Relaxed structures: Fm-3m Al(100) on P63/mmc VP(10-10)

5 cells of Al(100) on 2 of VP(10-10), with [031] along [0001]; the film is strained by −0.2% and −1.5% in the plane and +1.1% along its normal. The learned potential PET-MAD placed the film on the substrate, for up to three pairs of terminations. DFT then relaxed up to 6 Å on each side of the interface, with the rest of the substrate held and the rest of the film rigid, and the same atoms of each slab alone.

The interface (Al30P20V20), relaxed in r2SCAN+rVV10:
70
Lattice="0 6.1953 0 -6.2745 0 0 0 0 38.4" pbc="T T F"
P -4.709 1.548 7.061
P -1.572 1.548 7.061
V -3.142 0.105 8.127
V -0.005 0.105 8.127
V -3.141 2.99 8.128
V -0.004 2.99 8.128
P -4.708 4.646 8.809
P -1.571 4.646 8.809
P -3.137 1.548 9.892
P 0 1.548 9.892
V -4.707 3.119 10.725
V -1.57 3.119 10.725
V -4.708 6.171 10.724
V -1.571 6.171 10.724
P -3.138 4.646 11.627
P -0.001 4.646 11.627
P -4.706 1.549 12.52
P -1.569 1.549 12.52
V -3.137 0 13.426
V 0 0 13.426
V -3.137 3.098 13.426
V 0 3.098 13.426
P -4.706 4.646 14.331
P -1.569 4.646 14.331
P -3.137 1.543 15.232
P -6.272 1.555 15.232
V -4.708 0.004 16.148
V -1.561 0.006 16.135
V -4.7 3.095 16.149
V -1.573 3.093 16.135
P 0 4.634 17.023
P -3.134 4.661 17.025
P -4.703 1.55 17.956
P -1.564 1.549 17.957
V -3.118 0.003 18.842
V -3.13 3.108 18.763
V -0.016 3.099 18.836
V -6.271 6.184 18.765
P -4.698 4.644 19.599
P -1.569 4.648 19.767
Al -4.709 1.572 20.533
Al -0.877 0.434 21.265
Al -2.301 2.747 21.298
Al -6.018 3.986 21.438
Al -3.424 5.393 21.444
Al -2.837 0.971 23.335
Al -0.337 2.211 23.322
Al -4.09 3.397 23.298
Al -1.584 4.692 23.326
Al -5.362 5.988 23.286
Al -0.967 0.356 25.311
Al -4.723 1.592 25.31
Al -2.203 2.83 25.311
Al -5.972 4.079 25.294
Al -3.475 5.303 25.295
Al -2.84 0.973 27.309
Al -0.33 2.212 27.309
Al -4.095 3.451 27.309
Al -1.585 4.691 27.309
Al -5.35 5.929 27.309
Al -0.96 0.353 29.337
Al -4.725 1.592 29.337
Al -2.215 2.831 29.337
Al -5.98 4.07 29.337
Al -3.47 5.309 29.337
Al -2.842 0.972 31.38
Al -0.332 2.211 31.38
Al -4.096 3.45 31.38
Al -1.587 4.689 31.38
Al -5.351 5.928 31.38

The strained slab of Fm-3m Al(100) alone (Al30), relaxed in r2SCAN+rVV10:
30
Lattice="0 6.1953 0 -6.2745 0 0 0 0 24" pbc="T T F"
Al -0.954 0.359 7.062
Al -4.719 1.598 7.062
Al -2.209 2.837 7.062
Al -5.974 4.076 7.062
Al -3.464 5.316 7.062
Al -2.836 0.979 9.066
Al -0.326 2.218 9.066
Al -4.091 3.457 9.066
Al -1.581 4.696 9.066
Al -5.346 5.935 9.066
Al -0.954 0.359 11.043
Al -4.718 1.599 11.043
Al -2.208 2.838 11.043
Al -5.973 4.077 11.043
Al -3.463 5.316 11.043
Al -2.836 0.979 13.014
Al -0.326 2.218 13.014
Al -4.091 3.457 13.014
Al -1.581 4.696 13.014
Al -5.346 5.935 13.014
Al -0.956 0.359 15.042
Al -4.721 1.598 15.042
Al -2.211 2.837 15.042
Al -5.976 4.076 15.042
Al -3.466 5.315 15.042
Al -2.838 0.977 17.084
Al -0.328 2.216 17.084
Al -4.093 3.455 17.084
Al -1.583 4.695 17.084
Al -5.347 5.934 17.084
